Relaxed crystal structures

MgF2 (I4/m), relaxed in r2SCAN:
{"group": "I4/m", "cell": {"a": 10.27, "c": 3.05}, "sites": [["Mg", "8h", 0.3496, 0.1666, 0], ["F", "8h", 0.1584, 0.2091, 0], ["F", "8h", 0.5406, 0.1592, 0]]}

Mg2CdF6 (P-31m), relaxed in r2SCAN:
{"group": "P-31m", "cell": {"a": 5.186, "c": 4.71}, "sites": [["Mg", "2c", "1/3", "2/3", 0], ["Cd", "1b", 0, 0, 0.5], ["F", "6k", 0.3547, 0, 0.2243]]}

Mg4Hg2CdF12 (P-31m), relaxed in r2SCAN:
{"group": "P-31m", "cell": {"a": 5.186, "c": 12.283}, "sites": [["Cd", "1a", 0, 0, 0], ["Mg", "4h", "1/3", "2/3", 0.1917], ["Hg", "2e", 0, 0, 0.3963], ["F", "6k", 0.3541, 0, 0.1059], ["F", "6k", 0.6395, 0, 0.2791]]}

AgMgF3 (R-3), relaxed in r2SCAN:
{"group": "R-3", "cell": {"a": 5.29, "c": 16.504}, "sites": [["Ag", "6c", 0, 0, 0.3556], ["Mg", "6c", 0, 0, 0.1611], ["F", "18f", 0.3239, 0.0445, 0.2337]]}

LiMg2HgF6 (R-3), relaxed in r2SCAN:
{"group": "R-3", "cell": {"a": 5.108, "c": 36.669}, "sites": [["Hg", "6c", 0, 0, 0.0347], ["Li", "6c", 0, 0, 0.1545], ["Mg", "6c", 0, 0, 0.2314], ["Mg", "6c", 0, 0, 0.4408], ["F", "18f", 0.6392, -0.0087, 0.0752], ["F", "18f", 0.361, 0.0163, 0.1343]]}

Mg5Hg3F12 (P-31m), relaxed in r2SCAN:
{"group": "P-31m", "cell": {"a": 5.122, "c": 14.575}, "sites": [["Mg", "1a", 0, 0, 0], ["Mg", "4h", "1/3", "2/3", 0.147], ["Hg", "2e", 0, 0, 0.3217], ["Hg", "1b", 0, 0, 0.5], ["F", "6k", 0.3281, 0, 0.0773], ["F", "6k", 0.6331, 0, 0.2224]]}

Mg2HgF6 (P-31m), relaxed in PBEsol:
{"group": "P-31m", "cell": {"a": 5.26, "c": 4.791}, "sites": [["Mg", "2c", "1/3", "2/3", 0], ["Hg", "1b", 0, 0, 0.5], ["F", "6k", 0.3603, 0, 0.2204]]}

Mg2HgF6 (P-31m), relaxed in r2SCAN:
{"group": "P-31m", "cell": {"a": 5.235, "c": 4.81}, "sites": [["Mg", "2c", "1/3", "2/3", 0], ["Hg", "1b", 0, 0, 0.5], ["F", "6k", 0.3614, 0, 0.2197]]}

Mg2HgF6 (Pbcn), relaxed in r2SCAN:
{"group": "Pbcn", "cell": {"a": 14.686, "b": 5.667, "c": 5.264}, "sites": [["Hg", "4c", 0, 0.2135, 0.75], ["Mg", "8d", 0.1744, 0.3472, 0.3149], ["F", "8d", 0.0896, 0.1044, 0.4245], ["F", "8d", 0.0974, 0.4243, 0.0143], ["F", "8d", 0.2591, 0.1273, 0.1517]]}

Mg2HgF6 (Pnma), relaxed in r2SCAN:
{"group": "Pnma", "cell": {"a": 10.99, "b": 7.469, "c": 5.297}, "sites": [["Hg", "4c", 0.0501, 0.25, 0.544], ["Mg", "8d", 0.1405, 0.996, 0.0595], ["F", "8d", 0.9753, 0.0462, 0.2321], ["F", "8d", 0.2093, 0.0632, 0.3877], ["F", "4c", 0.1435, 0.25, 0.9455], ["F", "4c", 0.1152, 0.75, 0.1812]]}
